Relaxed structures: R-3m Bi(01-12) on P4/nmm BaHfN2(001)

4 cells of Bi(01-12) on 5 of BaHfN2(001), with [01-1-1] along [120]; the film is strained by +1.9% and −3.8% in the plane and +0.9% along its normal. The learned potential PET-MAD placed the film on the substrate, for up to three pairs of terminations. DFT then relaxed up to 6 Å on each side of the interface, with the rest of the substrate held and the rest of the film rigid, and the same atoms of each slab alone.

The interface (Ba30Bi32Hf30N60), relaxed in r2SCAN+rVV10:
152
Lattice="4.1228 8.2456 0 -8.2456 4.1228 0 0 0 50.4" pbc="T T F"
Ba 0.004 2.057 7.247
Ba -4.119 6.18 7.247
Ba 0.004 6.18 7.247
Ba -4.119 10.303 7.247
Ba 0.004 10.303 7.247
N -6.191 4.116 7.595
N -2.068 4.116 7.595
N 2.055 4.116 7.595
N -2.068 8.239 7.595
N 2.055 8.239 7.595
Hf -6.185 4.12 9.559
Hf -2.062 4.12 9.559
Hf 2.061 4.12 9.559
Hf -2.062 8.243 9.559
Hf 2.061 8.243 9.559
N -2.06 2.059 10.281
N -4.123 4.122 10.279
N 0 4.122 10.279
N -6.183 6.182 10.281
N -2.06 6.182 10.281
N 2.063 6.182 10.281
N -4.123 8.244 10.279
N 0 8.244 10.279
N 4.123 8.244 10.279
N -2.06 10.305 10.281
Hf -4.122 2.061 10.991
Hf 0.001 2.061 10.991
Hf -4.122 6.184 10.991
Hf 0.001 6.184 10.991
Hf -4.122 10.306 10.991
N -4.123 2.061 12.97
N 0 2.061 12.97
N -4.123 6.184 12.97
N 0 6.184 12.97
N -4.123 10.307 12.97
Ba -6.184 4.123 13.187
Ba -2.061 4.123 13.187
Ba 2.061 4.123 13.187
Ba -2.061 8.246 13.187
Ba 2.061 8.246 13.187
Ba -4.123 2.061 15.719
Ba 0 2.061 15.719
Ba -4.123 6.184 15.719
Ba 0 6.184 15.719
Ba -4.123 10.307 15.719
N -6.184 4.123 15.936
N -2.061 4.123 15.936
N 2.061 4.123 15.936
N -2.061 8.246 15.936
N 2.061 8.246 15.936
Hf -6.184 4.123 17.916
Hf -2.061 4.123 17.916
Hf 2.061 4.123 17.916
Hf -2.061 8.246 17.916
Hf 2.061 8.246 17.916
N 0 0 18.631
N -2.061 2.061 18.631
N -4.123 4.123 18.631
N 0 4.123 18.631
N -6.184 6.184 18.631
N -2.061 6.184 18.631
N 2.061 6.184 18.631
N -4.123 8.246 18.631
N 0 8.246 18.631
N -2.061 10.307 18.631
Hf -4.123 2.061 19.346
Hf 0 2.061 19.346
Hf -4.123 6.184 19.346
Hf 0 6.184 19.346
Hf -4.123 10.307 19.346
N -4.123 2.061 21.325
N 0 2.061 21.325
N -4.123 6.184 21.325
N 0 6.184 21.325
N -4.123 10.307 21.325
Ba -6.184 4.123 21.543
Ba -2.061 4.123 21.543
Ba 2.061 4.123 21.543
Ba -2.061 8.246 21.543
Ba 2.061 8.246 21.543
Ba -4.123 2.061 24.075
Ba 0 2.061 24.075
Ba -4.123 6.184 24.075
Ba 0 6.184 24.075
Ba -4.123 10.307 24.075
N -6.184 4.123 24.292
N -2.061 4.123 24.292
N 2.061 4.123 24.292
N -2.061 8.246 24.292
N 2.061 8.246 24.292
Hf -6.185 4.12 26.275
Hf -2.059 4.122 26.275
Hf -6.184 8.244 26.276
Hf -2.062 8.243 26.275
Hf 2.062 8.246 26.275
N -2.057 2.062 26.97
N -4.122 4.119 26.96
N 0.002 4.116 26.97
N -6.188 6.181 26.961
N -2.062 6.183 26.975
N 2.065 6.185 26.959
N -4.123 8.245 26.974
N -0.001 8.245 26.966
N 4.122 8.244 26.968
N -2.064 10.303 26.971
Hf -4.12 2.061 27.692
Hf 0 2.055 27.704
Hf -4.132 6.18 27.691
Hf 0.007 6.178 27.689
Hf -4.123 10.308 27.699
N -4.122 2.065 29.649
N -4.145 6.173 29.647
N 0.016 6.192 29.644
N 0.013 2.055 29.667
N -4.115 10.322 29.66
Ba -2.098 4.118 30.02
Ba -2.033 8.252 29.975
Ba -6.198 4.115 30.081
Ba -6.193 8.202 30.069
Ba 2.059 8.188 30.073
Bi -0.254 1.584 33.185
Bi -4.353 3.571 33.378
Bi 1.732 5.709 33.406
Bi -3.545 10.532 33.438
Bi -5.528 6.406 33.514
Bi -2.383 7.675 33.487
Bi -1.412 4.396 33.623
Bi 0.547 8.524 33.571
Bi -0.408 1.297 36.318
Bi -4.538 3.366 36.464
Bi 1.665 5.428 36.481
Bi -2.49 7.476 36.542
Bi -3.376 10.825 36.543
Bi -5.462 6.68 36.616
Bi 0.762 8.764 36.625
Bi -1.297 4.621 36.684
Bi -0.23 1.543 39.852
Bi -4.353 3.604 39.852
Bi 1.832 5.666 39.852
Bi -2.291 7.727 39.852
Bi -1.385 4.387 39.95
Bi -5.508 6.449 39.95
Bi 0.676 8.51 39.95
Bi -3.447 10.572 39.95
Bi -0.332 1.347 42.898
Bi -4.455 3.409 42.898
Bi 1.729 5.47 42.898
Bi -2.394 7.531 42.898
Bi -1.223 4.721 43.052
Bi -5.346 6.782 43.052
Bi 0.838 8.843 43.052
Bi -3.285 10.905 43.052

The strained slab of R-3m Bi(01-12) alone (Bi32), relaxed in r2SCAN+rVV10:
32
Lattice="4.1228 8.2456 0 -8.2456 4.1228 0 0 0 23.04" pbc="T T F"
Bi -0.212 1.553 6.622
Bi -4.335 3.614 6.622
Bi 1.849 5.676 6.622
Bi -2.273 7.737 6.622
Bi -1.386 4.356 6.959
Bi -5.509 6.418 6.959
Bi 0.675 8.479 6.959
Bi -3.448 10.54 6.959
Bi -0.328 1.307 9.691
Bi -4.451 3.369 9.691
Bi 1.733 5.43 9.691
Bi -2.389 7.491 9.691
Bi -1.233 4.652 10.005
Bi -5.356 6.713 10.005
Bi 0.829 8.775 10.005
Bi -3.294 10.836 10.005
Bi -0.206 1.523 13.207
Bi -4.329 3.585 13.207
Bi 1.855 5.646 13.207
Bi -2.267 7.708 13.207
Bi -1.362 4.368 13.305
Bi -5.484 6.429 13.305
Bi 0.7 8.491 13.305
Bi -3.423 10.552 13.305
Bi -0.309 1.327 16.253
Bi -4.431 3.389 16.253
Bi 1.753 5.45 16.253
Bi -2.37 7.512 16.253
Bi -1.2 4.701 16.407
Bi -5.322 6.762 16.407
Bi 0.862 8.823 16.407
Bi -3.261 10.885 16.407
